Relaxed structures: Fm-3m LiCl(100) on Cmc21 Si2N2O(110)

2 cells of LiCl(100) on 1 of Si2N2O(110), with [010] along [001]; the film is strained by +2.6% and −4.6% in the plane and +1.1% along its normal. The learned potential PET-MAD placed the film on the substrate, for up to three pairs of terminations. DFT then relaxed up to 6 Å on each side of the interface, with the rest of the substrate held and the rest of the film rigid, and the same atoms of each slab alone.

The interface (16 Cl, 16 Li, 16 N, 8 O and 16 Si atoms), relaxed in r2SCAN+rVV10:
72
Lattice="4.8488 0 0 0 5.2174 0 0 0 50.4" pbc="T T F"
N 0.728 2.259 6.662
Si 2.231 2.621 7.079
O 2.815 4.103 7.189
N 3.181 1.462 7.821
Si 0.028 1.683 8.062
Si 2.426 0.007 8.342
N 0.745 0.19 8.63
O 0.22 2.77 9.297
Si 4.846 4.314 9.747
N 3.168 4.71 9.806
N 0.747 4.506 11.286
Si 2.42 4.879 11.35
O 2.679 1.174 11.88
N 3.174 3.775 12.441
Si 4.848 4.005 12.757
Si 2.423 2.328 12.994
N 0.749 2.558 13.31
O 0.255 5.16 13.871
Si 4.848 1.455 14.406
N 3.174 1.84 14.471
N 0.749 1.605 15.948
Si 2.423 1.991 16.013
O 2.679 3.503 16.549
N 3.174 0.887 17.109
Si 4.848 1.118 17.425
Si 2.423 4.658 17.663
N 0.749 4.888 17.979
O 0.255 2.272 18.539
Si 4.842 3.783 19.07
N 3.168 4.153 19.132
N 0.738 3.964 20.622
Si 2.419 4.366 20.666
O 2.623 0.707 21.071
N 3.163 3.282 21.798
Si 4.845 3.443 22.079
Si 2.445 1.767 22.313
N 0.751 1.992 22.613
O 0.371 4.532 23.297
Si 4.738 0.864 23.542
N 3.152 1.174 23.693
Li 0.621 3.757 25.265
Cl 0.553 1.098 25.642
Li 2.915 1.287 25.639
Cl 2.981 3.748 25.792
Li 2.944 3.752 28.22
Cl 2.928 1.134 28.296
Cl 0.519 3.733 28.372
Li 0.5 1.116 28.548
Cl 0.511 1.129 30.936
Li 2.936 1.129 30.936
Li 0.511 3.738 30.936
Cl 2.936 3.738 30.936
Li 0.511 1.129 33.506
Cl 2.936 1.129 33.506
Cl 0.511 3.738 33.506
Li 2.936 3.738 33.506
Cl 0.511 1.129 36.077
Li 2.936 1.129 36.077
Li 0.511 3.738 36.077
Cl 2.936 3.738 36.077
Li 0.511 1.129 38.647
Cl 2.936 1.129 38.647
Cl 0.511 3.738 38.647
Li 2.936 3.738 38.647
Cl 0.511 1.126 41.188
Cl 2.936 3.735 41.188
Li 2.939 1.138 41.255
Li 0.514 3.747 41.255
Li 0.511 1.134 43.629
Li 2.935 3.742 43.629
Cl 2.936 1.127 43.815
Cl 0.511 3.736 43.815

The strained slab of Fm-3m LiCl(100) alone (16 Cl and 16 Li atoms), relaxed in r2SCAN+rVV10:
32
Lattice="4.8488 0 0 0 5.2174 0 0 0 32" pbc="T T F"
Cl 0.508 1.13 6.976
Cl 2.927 3.736 6.977
Li 2.932 1.119 7.176
Li 0.503 3.747 7.175
Li 0.505 1.121 9.528
Li 2.929 3.733 9.522
Cl 2.929 1.132 9.605
Cl 0.505 3.741 9.605
Cl 0.505 1.132 12.144
Li 2.929 1.132 12.144
Li 0.505 3.741 12.144
Cl 2.929 3.741 12.144
Li 0.505 1.132 14.714
Cl 2.929 1.132 14.714
Cl 0.505 3.741 14.714
Li 2.929 3.741 14.714
Cl 0.505 1.132 17.285
Li 2.929 1.132 17.285
Li 0.505 3.741 17.285
Cl 2.929 3.741 17.285
Li 0.505 1.132 19.855
Cl 2.929 1.132 19.855
Cl 0.505 3.741 19.855
Li 2.929 3.741 19.855
Cl 0.505 1.129 22.396
Cl 2.929 3.738 22.396
Li 2.933 1.141 22.463
Li 0.508 3.749 22.463
Li 0.505 1.137 24.837
Li 2.929 3.745 24.837
Cl 2.929 1.13 25.023
Cl 0.505 3.739 25.023
